Relaxed structures: R-3c AlF3(0001) on P63/mmc MoTe2(0001)

4 cells of AlF3(0001) on 7 of MoTe2(0001), with [1-210] along [5-4-10]; the film is strained by −2.2% and −2.2% in the plane and +0.9% along its normal. The learned potential PET-MAD placed the film on the substrate, for up to three pairs of terminations. DFT then relaxed up to 6 Å on each side of the interface, with the rest of the substrate held and the rest of the film rigid, and the same atoms of each slab alone.

The strained slab of R-3c AlF3(0001) alone (36 Al and 108 F atoms), relaxed in r2SCAN+rVV10:
144
Lattice="-1.7729 9.2123 0 -7.0916 -6.1415 0 0 0 33.6" pbc="T T F"
F -7.403 -0.384 6.949
F -2.978 -1.895 6.966
F -4.385 1.813 7.2
F -8.628 3.204 7.212
F -5.499 -3.745 7.502
F -2.802 3.931 7.52
Al -6.377 -4.899 8.332
Al -3.739 2.815 8.337
Al -3.009 -1.91 8.568
Al -7.434 -0.369 8.555
F -7.064 -3.594 9.4
F -5.918 -0.609 9.36
F -3.462 -0.453 9.382
F -7.894 1.077 9.383
F -4.407 4.117 9.405
F -3.267 7.05 9.368
F -3.952 -3 9.5
F -2.432 2.334 9.475
F -6.859 3.865 9.497
F -1.28 4.676 9.491
F -0.403 0.159 9.574
F -4.823 1.694 9.568
Al -4.745 0.23 10.502
Al -1.219 3.151 10.502
Al -5.654 4.693 10.52
Al -2.088 7.903 10.501
F -7.072 -2.16 11.543
F -4.702 -1.294 11.508
F -2.498 3.878 11.546
F -4.41 5.523 11.545
F -2.041 6.378 11.507
F -5.165 -3.811 11.558
F -1.648 -0.747 11.565
F -6.081 0.786 11.566
F -3.515 0.922 11.593
F -1.121 1.738 11.592
F -7.95 2.467 11.585
F -5.554 3.285 11.607
Al -5.635 -2.416 12.597
Al -2.087 0.645 12.627
Al -6.522 2.18 12.626
Al -2.973 5.26 12.598
F -6.596 -3.522 13.663
F -4.203 -2.706 13.665
F -6.106 -1.04 13.665
F -3.05 -0.451 13.663
F -0.657 0.365 13.665
F -7.482 1.084 13.663
F -5.09 1.901 13.665
F -2.56 2.03 13.665
F -6.992 3.566 13.665
F -3.936 4.155 13.663
F -1.544 4.971 13.665
F -3.446 6.637 13.665
Al -6.522 -4.981 14.713
Al -2.976 -1.91 14.713
Al -7.408 -0.375 14.713
Al -3.862 2.696 14.713
F -5.296 -4.186 15.762
F -7.332 -1.834 15.762
F -4.278 -1.246 15.761
F -1.75 -1.115 15.762
F -6.182 0.42 15.762
F -3.786 1.236 15.762
F -0.733 1.824 15.761
F -8.218 2.772 15.762
F -5.165 3.36 15.761
F -2.636 3.491 15.762
F -4.672 5.843 15.762
F -1.619 6.431 15.761
Al -4.749 0.137 16.81
Al -1.203 3.208 16.81
Al -5.635 4.743 16.81
Al -2.089 7.814 16.81
F -6.863 -3.217 17.86
F -4.333 -3.088 17.86
F -5.709 -0.963 17.858
F -3.317 -0.147 17.86
F -0.787 -0.017 17.86
F -7.749 1.389 17.86
F -5.219 1.519 17.86
F -2.164 2.107 17.858
F -6.596 3.643 17.858
F -4.203 4.46 17.86
F -1.673 4.589 17.86
F -3.05 6.714 17.858
Al -5.635 -2.422 18.908
Al -2.089 0.649 18.908
Al -6.522 2.184 18.908
Al -2.976 5.255 18.908
F -5.559 -3.881 19.958
F -6.938 -1.758 19.956
F -4.409 -1.627 19.957
F -2.013 -0.811 19.958
F -6.445 0.725 19.958
F -3.392 1.312 19.956
F -0.863 1.444 19.957
F -7.824 2.848 19.956
F -5.296 2.979 19.957
F -2.899 3.796 19.958
F -4.278 5.919 19.956
F -1.75 6.05 19.957
Al -6.517 -4.991 21.017
Al -2.98 -1.903 20.996
Al -7.413 -0.368 20.996
Al -3.857 2.686 21.017
F -6.969 -3.587 22.05
F -3.945 -2.997 22.042
F -4.31 4.09 22.05
F -1.285 4.68 22.042
F -5.991 -0.646 22.052
F -3.432 -0.52 22.073
F -0.378 0.042 22.11
F -7.864 1.016 22.073
F -4.811 1.577 22.11
F -2.407 2.416 22.059
F -6.839 3.952 22.059
F -3.332 7.031 22.052
Al -4.766 0.064 23.133
Al -1.158 3.251 23.097
Al -5.59 4.786 23.097
Al -2.107 7.741 23.133
F -4.732 -1.377 24.119
F -1.081 1.732 24.098
F -5.514 3.267 24.098
F -2.073 6.3 24.119
F -5.118 -3.894 24.177
F -7.047 -2.095 24.156
F -3.566 0.918 24.22
F -7.998 2.453 24.22
F -2.458 3.783 24.177
F -4.388 5.582 24.156
F -1.589 -0.773 24.305
F -6.021 0.763 24.305
Al -2.063 0.712 25.065
Al -6.495 2.247 25.065
Al -5.711 -2.634 25.302
Al -3.052 5.043 25.302
F -6.776 -3.627 26.128
F -4.117 4.05 26.128
F -4.623 -2.123 26.44
F -1.964 5.554 26.44
F -2.267 0.875 26.658
F -6.699 2.411 26.658

The strained slab of R-3c AlF3(0001) alone (36 Al and 108 F atoms), relaxed in r2SCAN+rVV10:
144
Lattice="-1.7729 9.2123 0 -7.0916 -6.1415 0 0 0 35.84" pbc="T T F"
F -1.55 2.803 7.16
F -2.429 7.363 7.155
Al -1.712 2.757 8.771
Al -2.598 7.352 8.765
F -5.258 -2.334 9.232
F -2.553 -1.193 9.192
F -6.081 2.181 9.207
F -3.439 3.419 9.2
F -2.372 1.274 9.418
F -3.266 5.88 9.424
F -7.188 -3.903 9.5
F -8.078 0.7 9.495
F -0.496 -0.376 9.654
F -1.381 4.231 9.674
Al -5.882 -3.158 10.511
Al -2.11 -0.083 10.516
Al -6.759 1.431 10.502
Al -2.999 4.526 10.526
F -5.681 -4.675 11.428
F -6.574 -0.074 11.433
F -3.51 0.511 11.487
F -4.4 5.126 11.491
F -7.058 -2.497 11.642
F -4.536 -2.467 11.589
F -2.075 -1.559 11.583
F -7.939 2.111 11.624
F -5.413 2.146 11.567
F -2.957 3.044 11.579
F -1.027 0.771 11.684
F -1.914 5.374 11.698
Al -6.63 -5.696 12.631
Al -7.516 -1.089 12.643
Al -3.963 1.92 12.58
Al -4.849 6.527 12.586
F -3.559 -1.299 13.646
F -4.435 3.311 13.647
F -7.057 -4.305 13.668
F -6.066 -1.381 13.65
F -7.938 0.301 13.679
F -4.896 0.828 13.662
F -2.526 1.668 13.663
F -6.962 3.234 13.653
F -1.369 3.938 13.694
F -5.79 5.431 13.652
F -3.406 6.274 13.659
F -2.247 8.535 13.684
Al -4.838 -0.613 14.716
Al -1.292 2.458 14.716
Al -5.724 3.993 14.716
Al -2.179 7.064 14.716
F -7.157 -2.89 15.765
F -4.762 -2.071 15.767
F -6.138 0.05 15.767
F -3.612 0.181 15.765
F -1.216 1 15.767
F -8.044 1.716 15.765
F -5.648 2.535 15.767
F -2.592 3.121 15.767
F -7.025 4.656 15.767
F -4.498 4.787 15.765
F -2.103 5.606 15.767
F -3.479 7.727 15.767
Al -5.724 -3.172 16.815
Al -2.178 -0.101 16.815
Al -6.611 1.434 16.815
Al -3.065 4.505 16.815
F -6.686 -4.272 17.864
F -4.291 -3.456 17.864
F -6.195 -1.788 17.863
F -3.141 -1.201 17.864
F -0.745 -0.385 17.864
F -7.573 0.334 17.864
F -5.177 1.15 17.864
F -2.649 1.283 17.863
F -7.082 2.818 17.863
F -4.027 3.405 17.864
F -1.631 4.221 17.864
F -3.536 5.889 17.863
Al -7.497 -1.125 18.912
Al -3.952 1.946 18.912
Al -8.384 3.481 18.912
Al -4.838 6.552 18.912
F -7.421 -2.583 19.962
F -4.365 -1.997 19.962
F -6.271 -0.331 19.96
F -3.875 0.488 19.962
F -0.819 1.074 19.962
F -8.308 2.024 19.962
F -5.252 2.609 19.962
F -2.725 2.74 19.96
F -7.158 4.275 19.96
F -4.762 5.094 19.962
F -1.706 5.68 19.962
F -3.612 7.346 19.96
Al -4.838 -0.613 21.01
Al -1.292 2.458 21.01
Al -5.724 3.993 21.01
Al -2.178 7.064 21.01
F -0.877 -0.747 22.043
F -1.763 3.859 22.043
F -6.954 -3.989 22.052
F -5.776 -1.726 22.081
F -3.395 -0.868 22.078
F -7.84 0.617 22.052
F -5.315 0.759 22.07
F -2.268 1.384 22.085
F -6.662 2.88 22.081
F -4.282 3.738 22.078
F -6.202 5.365 22.07
F -3.155 5.991 22.085
Al -5.744 -3.201 23.125
Al -2.155 -0.07 23.116
Al -6.631 1.405 23.125
Al -3.041 4.536 23.116
F -7.08 -2.549 24.123
F -2.04 -1.559 24.123
F -7.966 2.058 24.123
F -2.926 3.048 24.123
F -5.647 -4.646 24.192
F -4.508 -2.452 24.198
F -6.534 -0.04 24.192
F -3.49 0.546 24.217
F -0.934 0.696 24.19
F -5.395 2.154 24.198
F -4.376 5.152 24.217
F -1.82 5.302 24.19
Al -3.024 -2.588 25.154
Al -3.911 2.019 25.154
Al -7.434 -1.175 25.258
Al -8.32 3.431 25.258
F -7.098 -4.389 26.338
F -6.215 -1.588 26.324
F -7.984 0.217 26.338
F -2.576 1.435 26.292
F -7.102 3.018 26.324
F -1.562 3.919 26.262
F -3.462 6.041 26.292
F -2.448 8.525 26.262
F -3.496 -1.57 26.379
F -4.383 3.036 26.379
Al -1.391 2.425 27.081
Al -2.278 7.031 27.081
F -1.444 2.455 28.707
F -2.331 7.061 28.707
